Relaxed structures: AgIn2Po3At

In AgIn2Po3At, one At atom in 4 was replaced by S or Te. All runs used one cell of 28 atoms, in which the atoms and the lattice relaxed.

AgIn2Po3At (P1), relaxed in r2SCAN (our DFT code):
28
Lattice="-7.5999 -6.9026 0.0554 -6.2367 2.2985 -8.0038 8.9635 -2.3036 -8.1208" pbc="T T T"
Po -4.274 -4.602 -14.465
In -1.489 -4.608 -13.732
Po -0.844 -6.909 -12.008
Po -0.844 -2.307 -12.007
In 2.096 -2.308 -11.892
In -5.504 -4.609 -11.835
Po 3.025 -4.609 -10.387
Po -4.575 -6.91 -10.33
Po -4.575 -2.308 -10.329
At -1.565 -4.602 -8.25
At 6.035 -2.302 -8.307
At -9.165 -2.301 -8.192
At -1.565 -0.001 -8.249
Ag 1.396 -4.599 -8.092
Ag -6.204 -6.9 -8.035
Ag -6.204 -2.298 -8.033
Po 1.963 -2.299 -6.46
Po -5.637 -4.6 -6.403
Po -5.637 0.002 -6.401
In -2.853 -4.606 -5.67
In 4.747 -2.305 -5.727
In -2.853 -0.004 -5.668
Po -2.208 -6.907 -3.946
Po -2.208 -2.305 -3.944
In -6.867 -4.606 -3.773
In 0.733 -2.306 -3.83
Po -5.938 -6.907 -2.268
Ag -7.567 -6.897 0.028

AgIn2Po3At (P1), relaxed in HSE06 (our DFT code):
28
Lattice="-7.6029 -6.9005 0.0305 -6.2644 2.2959 -8.0951 8.9357 -2.298 -8.1599" pbc="T T T"
Po -4.307 -4.601 -14.575
In -1.529 -4.602 -13.866
Po -0.891 -6.902 -12.156
Po -0.889 -2.303 -12.155
In -5.559 -4.604 -11.96
In 2.042 -2.302 -11.991
Po -4.647 -6.904 -10.454
Po 2.955 -4.602 -10.485
Po -4.645 -2.305 -10.453
At -1.59 -4.601 -8.307
At -9.19 -2.304 -8.275
At 6.011 -2.299 -8.339
At -1.589 -0.002 -8.306
Ag -6.22 -6.897 -8.098
Ag -13.82 -4.6 -8.066
Ag 1.381 -4.596 -8.13
Ag -6.219 -2.299 -8.097
Po 1.959 -2.298 -6.479
Po -5.642 -4.6 -6.447
Po -5.641 -0.001 -6.447
In 4.737 -2.3 -5.77
In -2.865 -4.601 -5.739
In -2.863 -0.003 -5.738
Po -2.226 -6.901 -4.029
Po -2.225 -2.302 -4.028
In 0.707 -2.301 -3.863
In -6.895 -4.603 -3.832
Po -5.982 -6.903 -2.326

S substituting for At in AgIn2Po3At (P1), 1 in 4, relaxed in r2SCAN (our DFT code):
28
Lattice="-7.5656 -6.7394 0.0197 -6.2477 2.2485 -7.9333 8.8948 -2.257 -7.9814" pbc="T T T"
Po -4.198 -4.532 -14.271
In -1.262 -4.51 -13.932
Po -0.891 -6.676 -11.924
Po -0.895 -2.36 -11.91
In -5.492 -4.486 -11.691
In 2.028 -2.291 -11.715
Po -4.548 -6.765 -10.19
Po 3.038 -4.522 -10.18
Po -4.706 -2.246 -10.025
Ag -7.032 -2.229 -8.466
At -1.579 -4.503 -8.155
At 6.047 -2.288 -8.203
S -9.403 -2.244 -8.197
At -1.509 0.007 -8.162
Ag 1.342 -4.528 -7.937
Ag -6.145 2.146 -7.851
Ag -6.12 -6.599 -7.841
Po -5.638 -4.21 -6.373
Po -5.646 -0.248 -6.383
Po 1.977 -2.228 -6.33
In -2.862 -4.479 -5.569
In 4.789 -2.269 -5.616
In -2.847 -0.012 -5.606
Po -2.192 -6.745 -3.834
Po -2.189 -2.234 -3.806
In -6.867 -4.502 -3.741
In 0.744 -2.217 -3.696
Po -5.805 -6.702 -2.196

S substituting for At in AgIn2Po3At (P1), 1 in 4, relaxed in PBEsol (our DFT code):
28
Lattice="-7.4243 -6.7298 0.052 -6.089 2.2371 -7.6011 8.7657 -2.2563 -7.7265" pbc="T T T"
Po -4.108 -4.536 -13.772
In -1.212 -4.51 -13.415
Po -0.846 -6.676 -11.419
Po -0.856 -2.382 -11.383
In 2.06 -2.307 -11.254
In -5.33 -4.488 -11.179
Po -4.295 -6.772 -9.759
Po 3.152 -4.53 -9.768
Po -4.483 -2.25 -9.553
Ag -6.904 -2.224 -8.199
At 5.974 -2.254 -7.998
S -9.242 -2.24 -7.961
At -1.52 -4.523 -7.934
At -1.423 -0.063 -7.931
Ag 1.327 -4.504 -7.677
Ag -5.957 -6.56 -7.522
Ag -6 2.106 -7.525
Po -5.539 -4.15 -6.187
Po 1.928 -2.212 -6.157
Po -5.552 -0.307 -6.189
In 4.71 -2.258 -5.402
In -2.779 -0.044 -5.373
In -2.792 -4.47 -5.333
Po -2.169 -6.727 -3.575
In -6.699 -4.5 -3.545
Po -2.145 -2.244 -3.544
In 0.774 -2.192 -3.509
Po -5.554 -6.674 -2.027

S substituting for At in AgIn2Po3At (P1), 1 in 4, relaxed in SOGGA (VASP):
28
Lattice="-7.3743 -6.6764 0.0634 -6.0353 2.219 -7.4812 8.741 -2.2629 -7.6536" pbc="T T T"
Po -4.039 -4.542 -13.608
In -1.155 -4.494 -13.233
Po -0.799 -6.643 -11.233
Po -0.83 -2.384 -11.195
In 2.079 -2.313 -11.126
Po -8.158 -4.464 -10.959
In -5.243 -4.468 -11.023
Po -4.204 -6.75 -9.619
Po 3.2 -4.513 -9.647
Po -4.392 -2.242 -9.393
Ag -6.884 -2.218 -8.203
S -9.202 -2.211 -7.863
At 5.961 -2.248 -7.919
At -1.495 -4.507 -7.833
At -1.406 -0.069 -7.82
Ag 1.335 -4.495 -7.61
Ag -5.909 -6.49 -7.434
Ag -5.956 2.059 -7.428
Po -5.486 -4.088 -6.12
Po 1.931 -2.2 -6.114
Po -5.515 -0.353 -6.122
In 4.695 -2.245 -5.327
In -2.766 -0.052 -5.264
In -2.761 -4.439 -5.235
In -6.635 -4.468 -3.488
In 0.798 -2.173 -3.472
Po -2.11 -2.234 -3.431
Po -5.468 -6.625 -1.98

S substituting for At in AgIn2Po3At (P1), 1 in 4, relaxed in r2SCAN+D3(BJ) (our DFT code):
28
Lattice="-7.4938 -6.694 0.0484 -6.1558 2.2309 -7.7805 8.8439 -2.2451 -7.8923" pbc="T T T"
Po -4.116 -4.514 -14.048
In -1.199 -4.483 -13.707
Po -0.833 -6.633 -11.697
Po -0.849 -2.354 -11.676
In -5.373 -4.458 -11.472
In 2.065 -2.286 -11.524
Po -4.407 -6.729 -9.996
Po 3.114 -4.498 -10.01
Po -4.569 -2.233 -9.818
Ag -6.976 -2.218 -8.414
At 6.008 -2.268 -8.122
S -9.329 -2.225 -8.075
At -1.555 -4.482 -8.045
At -1.481 -0.005 -8.05
Ag 1.34 -4.501 -7.85
Ag -6.042 -6.534 -7.712
Ag -6.066 2.107 -7.722
Po -5.575 -4.15 -6.27
Po 1.967 -2.209 -6.26
Po -5.59 -0.283 -6.278
In -2.817 -4.449 -5.453
In 4.761 -2.251 -5.533
In -2.809 -0.021 -5.491
Po -2.148 -6.699 -3.714
Po -2.143 -2.222 -3.682
In -6.769 -4.475 -3.641
In 0.776 -2.192 -3.627
Po -5.67 -6.651 -2.113

S substituting for At in AgIn2Po3At (P1), 1 in 4, relaxed in HSE06 (our DFT code):
28
Lattice="-7.5745 -6.7075 -0.0156 -6.2902 2.2354 -8.0607 8.8636 -2.2416 -8.0367" pbc="T T T"
Po -4.255 -4.519 -14.432
In -1.319 -4.485 -14.109
Po -0.944 -6.635 -12.103
Po -0.941 -2.341 -12.101
In -5.57 -4.463 -11.871
In 1.975 -2.274 -11.847
Po -4.636 -6.727 -10.352
Po 2.958 -4.496 -10.299
Po -4.795 -2.237 -10.199
Ag -7.096 -2.223 -8.596
At 6.014 -2.268 -8.26
S -9.466 -2.241 -8.316
At -1.626 -4.471 -8.241
At -1.549 0.009 -8.244
Ag -6.163 -6.564 -7.954
Ag 1.302 -4.518 -8.01
Ag -6.185 2.13 -7.966
Po -5.651 -4.182 -6.43
Po 1.968 -2.221 -6.376
Po -5.644 -0.258 -6.446
In -2.874 -4.45 -5.66
In 4.777 -2.258 -5.685
In -2.85 -0.004 -5.694
Po -2.218 -6.714 -3.938
Po -2.203 -2.22 -3.903
In -6.897 -4.479 -3.809
In 0.722 -2.208 -3.754
Po -5.856 -6.676 -2.27

S substituting for At in AgIn2Po3At (P1), 1 in 4, relaxed in LDA (CP2K):
28
Lattice="-7.3705 -6.6738 0.0891 -6.0092 2.2226 -7.5313 8.7473 -2.2441 -7.732" pbc="T T T"
Po -3.999 -4.504 -13.689
In -1.122 -4.477 -13.332
Po -0.767 -6.628 -11.354
Po -0.783 -2.364 -11.316
In 2.105 -2.291 -11.212
In -5.217 -4.454 -11.121
Po -8.113 -4.444 -11.067
Po -4.207 -6.716 -9.694
Po 3.192 -4.495 -9.741
Po -4.384 -2.229 -9.507
Ag -6.794 -2.214 -8.118
At 5.951 -2.227 -7.975
At -1.482 -4.48 -7.868
S -9.129 -2.212 -7.866
At -1.41 -0.062 -7.872
Ag 1.378 -4.469 -7.657
Ag -5.886 -6.523 -7.489
Ag -5.917 2.098 -7.489
Po -5.489 -4.139 -6.122
Po 1.942 -2.193 -6.131
Po -5.509 -0.291 -6.126
In 4.701 -2.234 -5.373
In -2.76 -4.431 -5.273
In -2.757 -0.052 -5.308
In -6.63 -4.465 -3.496
Po -2.096 -2.228 -3.497
In 0.792 -2.169 -3.51
Po -5.486 -6.621 -1.994

Te substituting for At in AgIn2Po3At (P1), 1 in 4, relaxed in r2SCAN (our DFT code):
28
Lattice="-7.6075 -6.787 0.0308 -6.2744 2.2673 -7.9962 8.9368 -2.2538 -8.0419" pbc="T T T"
Po -4.27 -4.518 -14.353
In -1.354 -4.526 -13.948
Po -0.912 -6.714 -11.984
Po -0.918 -2.331 -11.988
In -5.554 -4.501 -11.757
In 2.006 -2.271 -11.82
Po -4.608 -6.798 -10.276
Po 3.003 -4.515 -10.295
Po -4.637 -2.252 -10.187
Te -9.288 -2.25 -8.426
At 6.033 -2.295 -8.256
At -1.595 -4.521 -8.201
At -1.55 0.026 -8.229
Ag -6.632 -2.225 -8.118
Ag 1.348 -4.553 -8.019
Ag -6.204 -6.742 -7.95
Ag -13.838 -4.514 -7.949
Po -5.663 -4.401 -6.397
Po 1.965 -2.265 -6.376
Po -5.654 -0.062 -6.411
In 4.776 -2.275 -5.659
In -2.873 -4.52 -5.611
In -2.847 0.002 -5.648
Po -2.225 -6.795 -3.871
Po -2.225 -2.247 -3.871
In -6.925 -4.525 -3.768
In 0.714 -2.265 -3.742
Po -5.908 -6.76 -2.244

Te substituting for At in AgIn2Po3At (P1), 1 in 4, relaxed in PBEsol (our DFT code):
28
Lattice="-7.473 -6.7775 0.0467 -6.141 2.259 -7.702 8.7834 -2.2358 -7.7719" pbc="T T T"
Po -4.208 -4.504 -13.886
In -1.314 -4.514 -13.496
Po -0.925 -6.675 -11.498
Po -0.928 -2.344 -11.505
In 1.981 -2.267 -11.369
In -5.437 -4.496 -11.275
Po -4.396 -6.794 -9.873
Po 3.068 -4.5 -9.894
Po -4.396 -2.243 -9.795
Te -9.105 -2.251 -8.266
At 5.927 -2.284 -8.059
At -1.569 -4.511 -7.967
At -1.502 0.017 -8.026
Ag -6.477 -2.217 -7.886
Ag -6.096 -6.72 -7.665
Ag 1.301 -4.525 -7.748
Ag -6.125 2.255 -7.703
Po -5.585 -4.372 -6.218
Po 1.9 -2.245 -6.197
Po -5.566 -0.074 -6.231
In -2.832 -4.51 -5.359
In 4.686 -2.247 -5.442
In -2.786 -0.017 -5.425
Po -2.231 -6.778 -3.586
In -6.801 -4.515 -3.585
Po -2.231 -2.242 -3.594
In 0.695 -2.245 -3.557
Po -5.69 -6.739 -2.115

Te substituting for At in AgIn2Po3At (P1), 1 in 4, relaxed in SOGGA (VASP):
28
Lattice="-7.4381 -6.7429 0.0588 -6.0961 2.2442 -7.5981 8.7446 -2.2119 -7.6845" pbc="T T T"
Po -4.179 -4.472 -13.714
In -1.299 -4.489 -13.296
Po -0.915 -6.64 -11.302
Po -0.917 -2.328 -11.313
In 1.984 -2.25 -11.23
Po -8.323 -4.497 -11.083
In -5.399 -4.471 -11.114
Po 3.092 -4.466 -9.768
Po -4.335 -6.757 -9.735
Po -4.314 -2.227 -9.665
Te -9.086 -2.245 -8.169
At 5.902 -2.275 -7.974
At -1.572 -4.503 -7.871
Ag -6.462 -2.176 -7.862
At -1.477 0.013 -7.933
Ag 1.276 -4.498 -7.682
Ag -6.05 -6.648 -7.552
Po -5.554 -4.293 -6.158
Po 1.893 -2.226 -6.151
Po -5.53 -0.087 -6.168
In 4.664 -2.227 -5.362
In -2.822 -4.486 -5.262
In -2.761 -0.028 -5.338
In -6.756 -4.492 -3.536
Po -2.215 -2.231 -3.495
In 0.7 -2.229 -3.522
Po -5.628 -6.706 -2.081
Ag 0.012 -0.008 -0.019

Te substituting for At in AgIn2Po3At (P1), 1 in 4, relaxed in r2SCAN+D3(BJ) (our DFT code):
28
Lattice="-7.5403 -6.7403 0.0609 -6.188 2.2531 -7.8624 8.8819 -2.2292 -7.9578" pbc="T T T"
Po -4.199 -4.478 -14.141
In -1.298 -4.489 -13.738
Po -0.863 -6.66 -11.764
Po -0.875 -2.309 -11.769
In 2.032 -2.249 -11.652
In -5.457 -4.466 -11.551
Po -4.477 -6.748 -10.097
Po 3.064 -4.473 -10.145
Po -4.5 -2.229 -10.008
Te -9.213 -2.234 -8.304
At 5.985 -2.263 -8.185
At -1.578 -4.489 -8.101
At -1.523 0.02 -8.134
Ag -6.563 -2.198 -8.038
Ag 1.34 -4.52 -7.941
Ag -6.133 -6.684 -7.83
Po -5.603 -4.348 -6.304
Po 1.951 -2.246 -6.308
Po -5.593 -0.063 -6.319
In 4.746 -2.253 -5.587
In -2.804 0 -5.551
In -2.837 -4.487 -5.507
Po -2.199 -6.742 -3.754
Po -2.191 -2.233 -3.762
In -6.838 -4.493 -3.681
In 0.73 -2.244 -3.679
Po -5.791 -6.711 -2.173
Ag -7.514 -6.735 0.048

Te substituting for At in AgIn2Po3At (P1), 1 in 4, relaxed in HSE06 (our DFT code):
28
Lattice="-7.6004 -6.7736 -0.001 -6.2981 2.2581 -8.0782 8.9029 -2.2584 -8.0752" pbc="T T T"
Po -4.302 -4.527 -14.459
In -1.39 -4.521 -14.078
Po -0.95 -6.705 -12.121
Po -0.951 -2.34 -12.122
In -5.597 -4.502 -11.879
In 1.962 -2.278 -11.903
Po -4.66 -6.792 -10.391
Po 2.954 -4.521 -10.381
Po -4.692 -2.259 -10.308
Te -9.319 -2.254 -8.521
At -1.625 -4.508 -8.257
At 5.999 -2.304 -8.282
At -1.582 0.03 -8.273
Ag -6.651 -2.233 -8.188
Ag 1.328 -4.556 -8.07
Ag -6.219 -6.738 -8.026
Ag -13.848 -4.512 -8.046
Po -5.658 -0.074 -6.451
Po -5.672 -4.402 -6.442
Po 1.955 -2.272 -6.4
In -2.882 -4.508 -5.677
In 4.762 -2.276 -5.695
In -2.855 0.005 -5.701
Po -2.242 -6.783 -3.95
Po -2.234 -2.247 -3.939
In -6.939 -4.518 -3.82
In 0.699 -2.259 -3.773
Po -5.93 -6.754 -2.299

Te substituting for At in AgIn2Po3At (P1), 1 in 4, relaxed in LDA (CP2K):
28
Lattice="-7.4227 -6.7163 0.0714 -6.074 2.2393 -7.6562 8.7602 -2.2264 -7.7854" pbc="T T T"
Po -4.128 -4.47 -13.83
In -1.264 -4.481 -13.404
Po -0.857 -2.315 -11.453
Po -0.853 -6.643 -11.449
In 2.025 -2.253 -11.354
In -5.355 -4.463 -11.246
Po 3.092 -4.471 -9.889
Po -4.327 -6.734 -9.839
Po -4.336 -2.229 -9.765
At 5.911 -2.258 -8.051
Te -9.03 -2.231 -8.15
At -1.482 0.008 -7.987
At -1.542 -4.478 -7.943
Ag -6.394 -2.201 -7.856
Ag 1.336 -4.491 -7.749
Ag -6.013 -6.662 -7.637
Ag -13.463 -4.479 -7.597
Po -5.538 -4.338 -6.175
Po 1.907 -2.231 -6.191
Po -5.522 -0.073 -6.185
In 4.671 -2.237 -5.443
In -2.764 -0.015 -5.393
In -2.803 -4.474 -5.341
Po -2.183 -6.721 -3.595
In -6.732 -4.478 -3.559
Po -2.179 -2.229 -3.599
In 0.716 -2.229 -3.574
Po -5.639 -6.686 -2.098
